Relaxed structures: Pca21 ZrO2(110) on I-43d Bi4Si3O12(110)

2 cells of ZrO2(110) on 1 of Bi4Si3O12(110), with [1-11] along [1-1-1]; the film is strained by +0.7% and −1.0% in the plane and +0.4% along its normal. The learned potential PET-MAD placed the film on the substrate, for up to three pairs of terminations. DFT then relaxed up to 6 Å on each side of the interface, with the rest of the substrate held and the rest of the film rigid, and the same atoms of each slab alone.

The interface (20 Bi, 140 O, 15 Si and 40 Zr atoms), relaxed in r2SCAN+rVV10:
215
Lattice="8.8671 0 0 -2.9557 8.3599 0 0 0 50.4" pbc="T T F"
O -1.236 4.658 6.984
Bi 5.412 4.82 7.7
O 4.098 3.221 7.944
O -0.188 2.297 8.127
Si -0.736 3.811 8.259
Bi 0.673 7.048 8.601
O 4.181 0.701 8.852
O 6.651 3.698 9.024
O 4.493 8.1 9.099
Si 3.809 2.229 9.199
O 0.283 4.697 9.206
Bi 0.358 1.004 9.647
O 2.231 2.367 9.636
O 2.39 6.398 9.628
O 4.858 5.55 9.78
Si 3.929 6.907 10.003
O -0.508 7.369 10.319
O 4.603 2.641 10.585
Bi 1.614 4.24 10.886
Bi 6.086 4.132 11.171
O 0.068 2.558 11.385
O 3.819 7.352 11.567
Si -0.735 6.8 11.838
O 6.554 6.495 12.043
Bi 4.887 0.674 12.104
O 0.095 5.418 12.076
O 6.561 2.07 12.375
O 4.516 4.595 12.628
Si -0.73 2.074 12.765
O -0.198 7.901 12.917
O -0.198 0.612 13.182
O 2.121 4.018 13.432
Bi 4.912 6.947 13.392
O 3.863 2.047 13.462
Si 3.695 3.657 13.66
O 2.758 8.207 13.977
O -0.571 3.067 14.051
Bi 1.957 0.736 14.565
Bi 0.479 4.916 14.565
O -2.049 7.246 15.08
O 4.236 4.027 15.154
Si 2.217 7.837 15.47
Bi 6.39 2.767 15.738
O 2.385 6.227 15.668
O 0.643 8.198 15.699
O -1.676 4.792 15.949
O 1.28 3.721 16.213
Si -2.217 6.27 16.375
O 6.037 0.357 16.537
O 5.076 6.287 16.802
Bi 3.434 4.857 17.012
O 1.604 1.249 17.052
O 8.032 2.234 17.082
Si 0.739 2.612 17.28
O 5.34 3.246 17.597
O -1.352 6.754 17.671
Bi 2.997 0 18.185
Bi 7.431 0 18.185
O 3.081 6.754 18.7
O 0.907 3.246 18.774
Si 5.172 2.612 19.09
O 6.037 1.249 19.319
O 3.599 2.234 19.288
Bi -0.999 4.857 19.358
O 0.643 6.287 19.569
O 1.789 0.291 19.968
Si 2.215 6.254 19.975
O 5.759 3.676 20.183
O 6.484 6.248 20.333
O 2.81 4.809 20.391
O 8.163 0.193 20.605
Bi 1.95 2.787 20.656
Si -2.219 7.795 20.877
O 2.302 7.247 21.273
O -0.062 4.296 21.591
Bi 4.953 4.935 21.725
Bi 6.427 0.899 21.76
O 4.012 2.98 22.352
O -1.744 7.663 22.417
O 1.784 1.834 22.907
Bi 0.849 6.763 22.919
O 7.965 2.155 23.039
Si -0.773 3.82 23.03
O 6.561 4.356 22.97
O 4.474 7.766 22.97
O 4.145 0.497 23.167
Si 3.329 1.901 23.377
Bi 0.375 0.624 24.01
O 2.587 6.173 23.991
O -0.077 4.365 24.409
Si 3.803 7.171 24.355
O 3.262 2.364 24.908
O 5.075 6.387 25.029
O 6.351 0.164 25.105
Bi 4.993 4.025 25.157
O 6.624 4.546 26.494
O 0.291 0.281 26.586
O 3.476 4.468 26.577
O 3.752 0.361 26.687
Zr -0.098 4.62 26.653
O -0.813 6.577 26.706
O 5.168 2.479 26.82
Zr 5.795 0.445 27.016
Zr 3.03 2.331 27.018
Zr 5.986 6.66 27.003
O 1.01 2.889 27.116
O 3.949 7.102 27.454
O 1.296 5.775 27.714
O 7.182 1.69 27.946
Zr 0.076 7.539 28.324
Zr 0.216 1.237 28.445
Zr 6.055 3.448 28.477
Zr 3.162 5.435 28.479
O -0.856 4.258 28.635
O 2.397 1.217 28.716
O 5.401 5.424 28.698
O 3.768 3.373 28.801
O -2.117 7.574 28.799
O 2.014 8.285 28.861
O 0.66 2.481 30.169
O 6.036 2.464 30.238
O 0.119 6.631 30.202
O 3.646 6.611 30.219
O 7.961 0.442 30.334
O 2.044 4.638 30.321
Zr 2.787 2.51 30.469
Zr 5.75 6.699 30.466
Zr 5.865 0.328 30.621
Zr -0.051 4.538 30.557
O 6.795 5.031 31.038
O 3.851 0.898 31.118
O 4.116 3.837 31.544
O -1.795 8.017 31.544
Zr -0.02 1.36 32.061
Zr 2.936 5.54 32.061
Zr 5.992 3.386 32.188
Zr 0.08 7.565 32.188
O -0.644 3.381 32.311
O 2.312 7.561 32.311
O 6.635 1.361 32.435
O 1.917 2.262 32.405
O 0.724 5.541 32.435
O 4.873 6.442 32.405
O 3.513 0.441 33.863
O 0.02 0.467 33.893
O 2.975 4.646 33.893
O 6.469 4.621 33.863
O 4.887 2.611 33.987
O -1.025 6.791 33.987
Zr 5.635 0.502 34.111
Zr -0.276 4.682 34.111
Zr 2.774 2.518 34.238
Zr 5.729 6.698 34.238
O 0.774 3.064 34.753
O 3.729 7.244 34.753
O 6.953 1.831 35.209
O 1.042 6.011 35.209
Zr 5.773 3.534 35.726
Zr -0.139 7.714 35.726
Zr -0.039 1.379 35.854
Zr 2.917 5.559 35.854
O 2.193 1.375 35.977
O 5.149 5.555 35.977
O 4.754 0.256 36.071
O 3.561 3.535 36.101
O -1.157 4.436 36.071
O -2.35 7.715 36.101
O 0.439 2.615 37.528
O 3.394 6.795 37.528
O 5.812 2.64 37.559
O -0.099 6.821 37.559
O 7.724 0.605 37.653
O 1.812 4.785 37.653
Zr 2.561 2.676 37.777
Zr 5.516 6.856 37.777
Zr 5.611 0.512 37.904
Zr -0.301 4.692 37.904
O 3.611 1.058 38.418
O 6.566 5.238 38.418
O 3.869 4.005 38.874
O -2.042 8.185 38.874
Zr -0.265 1.566 39.331
Zr 2.691 5.746 39.331
Zr 5.757 3.522 39.476
Zr -0.155 7.702 39.476
O -0.889 3.558 39.624
O 2.067 7.738 39.624
O 1.687 2.412 39.736
O 4.643 6.592 39.736
O 6.42 1.527 39.786
O 0.508 5.707 39.786
O 3.239 0.589 41.166
O 8.56 0.619 41.176
O 2.648 4.799 41.176
O 6.195 4.769 41.166
O 4.675 2.743 41.281
O -1.237 6.923 41.281
Zr 5.371 0.656 41.593
Zr 2.562 2.664 41.609
Zr -0.541 4.836 41.593
Zr 5.518 6.844 41.609
O 0.514 3.159 42.006
O 3.47 7.339 42.006
O 6.623 1.847 42.874
Zr 5.547 3.78 42.912
O 0.712 6.027 42.874
Zr -0.365 7.96 42.912
Zr -0.191 1.452 42.95
Zr 2.765 5.631 42.95
O 1.913 1.528 43.196
O 4.869 5.708 43.196
O 4.422 0.218 43.358
O 3.365 3.755 43.403
O -1.489 4.398 43.358
O -2.547 7.935 43.403

The strained slab of Pca21 ZrO2(110) alone (80 O and 40 Zr atoms), relaxed in r2SCAN+rVV10:
120
Lattice="8.8671 0 0 -2.9557 8.3599 0 0 0 30.24" pbc="T T F"
O 3.783 0.314 6.706
O 6.739 4.494 6.706
O 0.069 0.142 6.754
O 3.024 4.322 6.754
O 5.112 2.398 6.907
O -0.8 6.579 6.907
Zr 5.758 0.381 7.142
Zr -0.153 4.56 7.142
Zr 3.07 2.392 7.184
O 0.883 2.749 7.24
Zr 6.026 6.572 7.184
O 3.839 6.929 7.24
O 7.11 1.615 8.097
O 1.199 5.795 8.097
Zr 0.181 1.187 8.517
Zr 5.972 3.384 8.488
Zr 3.136 5.367 8.517
Zr 0.061 7.563 8.488
O 2.389 1.224 8.814
O 5.344 5.404 8.815
O 3.788 3.34 8.937
O -0.906 4.172 8.921
O -2.123 7.52 8.937
O 2.05 8.352 8.921
O 0.655 2.456 10.318
O 3.611 6.636 10.318
O 6.021 2.474 10.368
O 0.109 6.654 10.368
O 7.955 0.428 10.482
O 2.044 4.608 10.482
Zr 2.76 2.502 10.621
Zr 5.715 6.682 10.621
Zr 5.872 0.351 10.765
Zr -0.039 4.531 10.765
O 3.839 0.882 11.226
O 6.794 5.062 11.226
O 4.105 3.836 11.682
O -1.806 8.016 11.682
Zr -0.031 1.359 12.199
Zr 2.924 5.539 12.199
Zr 5.98 3.385 12.326
Zr 0.069 7.564 12.326
O -0.655 3.38 12.45
O 2.301 7.56 12.45
O 1.906 2.261 12.544
O 4.862 6.441 12.544
O 6.624 1.36 12.573
O 0.713 5.54 12.573
O 3.502 0.44 14.001
O 0.008 0.466 14.032
O 2.964 4.645 14.032
O 6.458 4.62 14.001
O 4.876 2.61 14.126
O -1.036 6.79 14.126
Zr 5.624 0.501 14.25
Zr -0.287 4.681 14.25
Zr 2.763 2.517 14.376
Zr 5.718 6.697 14.376
O 0.763 3.063 14.891
O 3.718 7.243 14.891
O 6.942 1.83 15.348
O 1.031 6.01 15.348
Zr 5.761 3.533 15.865
Zr -0.15 7.713 15.865
Zr -0.05 1.378 15.992
Zr 2.906 5.558 15.992
O 2.182 1.374 16.116
O 5.138 5.554 16.116
O 4.743 0.255 16.209
O 3.55 3.534 16.239
O -1.168 4.434 16.209
O -2.362 7.714 16.239
O 0.427 2.613 17.667
O 5.801 2.639 17.697
O -0.11 6.819 17.697
O 3.383 6.793 17.667
O 7.713 0.604 17.791
O 1.801 4.784 17.791
Zr 2.55 2.675 17.915
Zr 5.505 6.855 17.915
Zr 5.6 0.511 18.042
Zr -0.312 4.691 18.042
O 3.599 1.057 18.557
O 6.555 5.237 18.557
O 3.858 4.004 19.013
O -2.054 8.184 19.013
Zr -0.276 1.565 19.469
Zr 2.679 5.745 19.469
Zr 5.745 3.521 19.614
Zr -0.166 7.701 19.614
O -0.9 3.557 19.762
O 2.055 7.737 19.762
O 6.408 1.526 19.924
O 1.676 2.411 19.875
O 0.497 5.706 19.924
O 4.632 6.591 19.875
O 3.228 0.588 21.305
O 8.549 0.618 21.314
O 2.637 4.798 21.314
O 6.184 4.768 21.305
O 4.664 2.742 21.42
O -1.248 6.922 21.42
Zr 5.359 0.655 21.732
Zr 2.551 2.663 21.748
Zr -0.552 4.835 21.732
Zr 5.506 6.843 21.748
O 0.503 3.158 22.144
O 3.458 7.338 22.144
O 6.612 1.846 23.012
O 0.701 6.026 23.012
Zr -0.202 1.45 23.089
Zr 5.535 3.779 23.05
Zr 2.753 5.63 23.089
Zr -0.376 7.959 23.05
O 1.902 1.527 23.334
O 4.858 5.707 23.334
O 4.411 0.217 23.496
O 3.354 3.753 23.541
O -1.501 4.397 23.496
O -2.558 7.933 23.541

The interface (20 Bi, 140 O, 15 Si and 40 Zr atoms), relaxed in r2SCAN+rVV10:
215
Lattice="8.8671 0 0 -2.9557 8.3599 0 0 0 50.4" pbc="T T F"
O -1.236 4.658 6.555
Bi 5.412 4.82 7.271
O 4.098 3.221 7.515
O -0.188 2.297 7.699
Si -0.736 3.811 7.83
Bi 0.673 7.048 8.172
O 4.181 0.701 8.423
O 6.651 3.698 8.595
O 4.493 8.1 8.67
Si 3.809 2.229 8.77
O 0.283 4.697 8.777
Bi 0.358 1.004 9.218
O 2.231 2.367 9.207
O 2.39 6.398 9.199
O 4.858 5.55 9.352
Si 3.929 6.907 9.574
O -0.508 7.369 9.89
O 4.603 2.641 10.156
Bi 1.614 4.24 10.457
Bi 6.086 4.132 10.742
O 0.068 2.558 10.956
O 3.819 7.352 11.138
Si -0.735 6.8 11.409
O 0.095 5.418 11.648
O 6.554 6.495 11.614
Bi 4.887 0.674 11.675
O 6.561 2.07 11.947
O 4.516 4.595 12.199
Si -0.73 2.074 12.336
O -0.198 7.901 12.488
O -0.198 0.612 12.753
O 3.863 2.047 13.033
O 2.121 4.018 13.003
Bi 4.912 6.947 12.964
Si 3.695 3.657 13.232
O 2.758 8.207 13.548
O -0.571 3.067 13.622
Bi 1.957 0.736 14.136
Bi 0.479 4.916 14.136
O 4.236 4.027 14.725
O -2.049 7.246 14.651
Si 2.217 7.837 15.041
O 2.385 6.227 15.239
Bi 6.39 2.767 15.309
O 0.643 8.198 15.27
O -1.676 4.792 15.52
O 1.28 3.721 15.785
Si -2.217 6.27 15.946
O 6.037 0.357 16.108
O 5.076 6.287 16.373
O 1.604 1.249 16.623
Bi 3.434 4.857 16.584
O 8.032 2.234 16.653
Si 0.739 2.612 16.852
O 5.34 3.246 17.168
O -1.352 6.754 17.242
Bi 2.997 0 17.756
Bi 7.431 0 17.756
O 0.907 3.246 18.345
O 3.081 6.754 18.271
Si 5.172 2.612 18.661
O 6.037 1.249 18.89
O 3.599 2.234 18.859
Bi -0.999 4.857 18.929
O 0.643 6.287 19.14
O 1.642 0.327 19.427
Si 2.209 6.318 19.588
O 5.692 3.706 19.742
O 2.763 4.87 20.09
Bi 1.947 2.766 20.197
O -1.982 6.181 20.346
O 5.15 8.135 20.292
Si -2.131 7.793 20.523
O -0.296 3.799 20.687
O 2.273 7.421 20.841
Bi 6.501 0.885 21.337
Bi 4.938 4.787 21.453
O 3.709 2.991 21.845
O -1.534 8.223 21.994
Si -0.586 3.778 22.29
O 6.675 3.871 22.616
O -0.195 2.25 22.767
O 3.165 5.839 22.896
Bi 1.232 6.809 22.905
O 4.84 0.947 22.975
O 0.361 4.857 23.021
O 4.464 8.166 23.041
Si 3.873 2.209 23.268
Bi 0.622 0.606 23.798
Si 3.986 6.838 23.886
O 2.565 1.738 24.141
O 4.454 3.362 24.292
O 5.374 6.296 24.495
O 2.764 7.262 24.877
Bi 6.347 2.973 24.998
O -1.088 5.075 25.753
O 5.14 1.415 25.968
Zr 3.059 2.015 26.385
Zr 5.953 6.065 26.467
O 0.894 2.065 26.622
O 5.188 8.356 26.614
O 2.836 0.036 26.749
Zr 0.332 4.065 26.733
O 2.361 4.131 26.694
Zr 3.177 8.125 26.706
O 5.626 4.013 26.755
O 4.014 6.167 27.032
O -0.888 3.174 28.147
O 3.874 2.28 28.245
O -1.979 6.504 28.197
O 2.07 7.337 28.213
Zr -0.17 1.129 28.326
O 0.548 5.353 28.337
O 6.472 1.143 28.408
Zr 2.828 5.287 28.428
Zr -0.099 7.443 28.52
Zr 5.802 3.139 28.649
O 1.663 0.718 29.103
O 4.668 4.804 29.199
O 1.923 3.612 29.522
O 4.931 7.8 29.519
Zr -0.036 4.182 30.097
Zr 2.925 8.348 30.1
Zr 2.998 2.035 30.194
Zr 5.982 6.22 30.2
O 6.742 4.097 30.338
O 0.804 8.303 30.306
O -0.249 2.067 30.393
O 2.729 6.239 30.41
O -0.777 6.286 30.438
O 5.133 2.094 30.458
O 6.738 0.289 31.893
O 2.016 1.183 31.863
O 0.827 4.469 31.893
O 4.971 5.363 31.863
O 3.383 3.345 31.987
O -2.529 7.525 31.987
Zr 5.621 3.342 32.111
Zr -0.291 7.522 32.111
Zr -0.19 1.188 32.238
Zr 2.766 5.368 32.238
O 7.496 2.892 32.753
O 1.584 7.072 32.753
O 4.807 1.656 33.209
O -1.104 5.836 33.209
Zr 2.808 2.202 33.726
Zr 5.763 6.382 33.726
Zr 5.858 0.039 33.853
Zr -0.053 4.219 33.853
O 0.694 2.116 33.977
O 3.65 6.296 33.977
O 2.604 0.075 34.071
O 7.981 0.107 34.101
O 2.07 4.287 34.101
O 5.559 4.255 34.071
O -1.059 3.357 35.528
O 1.897 7.537 35.528
O 3.664 2.463 35.559
O -2.248 6.643 35.559
O 6.22 1.339 35.653
O 0.308 5.519 35.653
Zr -0.409 1.336 35.777
Zr 2.546 5.516 35.777
Zr 5.603 3.362 35.904
Zr -0.308 7.542 35.904
O 1.466 0.886 36.418
O 4.421 5.066 36.418
O 1.733 3.83 36.875
O 4.688 8.01 36.875
Zr 5.645 0.196 37.392
Zr -0.267 4.376 37.392
Zr 2.784 2.213 37.519
Zr 5.739 6.393 37.519
O 3.531 0.11 37.643
O 6.487 4.29 37.643
O -0.471 2.249 37.736
O 2.485 6.429 37.736
O 4.907 2.281 37.766
O -1.004 6.461 37.766
O 6.496 0.45 39.233
O 1.779 1.353 39.187
O 0.584 4.63 39.233
O 4.734 5.532 39.187
O 3.146 3.523 39.3
O 6.101 7.703 39.3
Zr 5.384 3.495 39.402
Zr -0.528 7.675 39.402
Zr 8.386 1.358 39.539
Zr 2.474 5.538 39.539
O 7.212 3.044 40.128
O 1.301 7.224 40.128
O 4.552 1.785 40.49
O -1.36 5.965 40.49
Zr 2.573 2.374 41.026
Zr 5.529 6.554 41.026
Zr 5.568 0.248 41.348
O 0.434 2.316 41.3
Zr -0.344 4.428 41.348
O 3.39 6.496 41.3
O 2.254 0.219 41.367
O 5.21 4.399 41.367
O 7.76 0.233 41.453
O 1.848 4.413 41.453
O 3.464 2.462 42.803
O 6.42 6.642 42.803
Zr 8.194 1.604 42.915
Zr 2.283 5.784 42.915
O 6.1 1.51 42.981
O 7.541 3.539 42.97
O 0.189 5.69 42.981
O 1.63 7.719 42.97
Zr 5.122 3.483 43.072
Zr -0.79 7.663 43.072
O 0.896 0.762 43.848
O 3.851 4.942 43.848

The strained slab of Pca21 ZrO2(110) alone (80 O and 40 Zr atoms), relaxed in r2SCAN+rVV10:
120
Lattice="8.8671 0 0 -2.9557 8.3599 0 0 0 32" pbc="T T F"
O 4.869 1.081 6.967
O -1.043 5.259 6.968
Zr 3.09 1.802 7.737
Zr 6.045 5.98 7.737
O 0.9 2.057 7.838
O 3.855 6.237 7.837
Zr 0.285 4.057 7.893
O 2.33 4.097 7.858
Zr 3.24 8.237 7.892
O 5.284 8.278 7.858
O 5.618 4.077 8.026
O -0.293 8.259 8.026
O 3.92 2.186 9.449
O -0.855 3.197 9.363
O -1.991 6.367 9.449
O 2.101 7.377 9.363
Zr -0.113 1.134 9.474
O 6.495 1.167 9.509
O 0.584 5.347 9.509
Zr 2.843 5.314 9.474
Zr 5.841 3.199 9.789
Zr -0.07 7.38 9.788
O 1.674 0.691 10.333
O 4.63 4.871 10.332
O 1.965 3.615 10.682
O 4.921 7.795 10.682
Zr -0.01 4.168 11.275
Zr 2.945 8.348 11.275
Zr 3.004 2.041 11.409
Zr 5.96 6.221 11.409
O 6.736 4.123 11.518
O 0.825 8.303 11.517
O -0.237 2.076 11.586
O 5.145 2.109 11.633
O -0.766 6.289 11.633
O 2.718 6.256 11.586
O 2.016 1.185 13.049
O 4.971 5.365 13.049
O 6.738 0.29 13.08
O 0.827 4.47 13.08
O 3.383 3.346 13.174
O -2.529 7.527 13.174
Zr 5.621 3.344 13.298
Zr -0.29 7.524 13.298
Zr -0.19 1.19 13.425
Zr 2.766 5.37 13.425
O 7.496 2.893 13.939
O 1.585 7.073 13.939
O 4.807 1.658 14.396
O -1.104 5.838 14.396
Zr 2.808 2.204 14.913
Zr 5.763 6.384 14.913
Zr 5.858 0.041 15.04
Zr -0.053 4.221 15.04
O 0.694 2.118 15.164
O 3.65 6.298 15.164
O 2.604 0.077 15.258
O 7.982 0.109 15.287
O 2.07 4.289 15.287
O 5.559 4.257 15.258
O 3.664 2.464 16.745
O -1.059 3.359 16.715
O -2.248 6.644 16.745
O 1.897 7.539 16.715
O 6.22 1.341 16.839
O 0.309 5.52 16.839
Zr -0.409 1.338 16.964
Zr 2.546 5.518 16.964
Zr 5.603 3.364 17.09
Zr -0.308 7.544 17.09
O 1.466 0.887 17.605
O 4.422 5.067 17.605
O 1.733 3.832 18.061
O 4.689 8.012 18.061
Zr 5.645 0.198 18.578
Zr -0.267 4.378 18.578
Zr 2.784 2.215 18.706
Zr 5.739 6.395 18.706
O 3.531 0.112 18.829
O 6.487 4.292 18.829
O -0.471 2.251 18.923
O 2.485 6.431 18.923
O 4.907 2.283 18.953
O -1.004 6.463 18.953
O 6.496 0.452 20.42
O 1.779 1.354 20.374
O 0.584 4.632 20.42
O 4.734 5.534 20.374
O 3.146 3.525 20.487
O 6.101 7.705 20.487
Zr 5.384 3.496 20.589
Zr -0.527 7.676 20.589
Zr -0.481 1.36 20.725
Zr 2.474 5.54 20.725
O 7.213 3.045 21.314
O 1.301 7.225 21.314
O 4.552 1.787 21.677
O -1.359 5.967 21.677
Zr 2.574 2.376 22.213
Zr 5.529 6.556 22.213
Zr 5.568 0.25 22.534
O 0.434 2.318 22.486
Zr -0.344 4.43 22.534
O 3.39 6.498 22.486
O 2.254 0.221 22.554
O 7.76 0.235 22.64
O 1.849 4.415 22.64
O 5.21 4.401 22.554
O 3.464 2.464 23.99
O 6.42 6.644 23.99
Zr 8.194 1.606 24.102
Zr 2.283 5.786 24.102
O 6.101 1.512 24.168
O 7.542 3.541 24.156
O 0.189 5.692 24.168
O 1.63 7.721 24.156
Zr 5.122 3.485 24.259
Zr -0.79 7.664 24.259
O 0.896 0.764 25.035
O 3.851 4.944 25.035
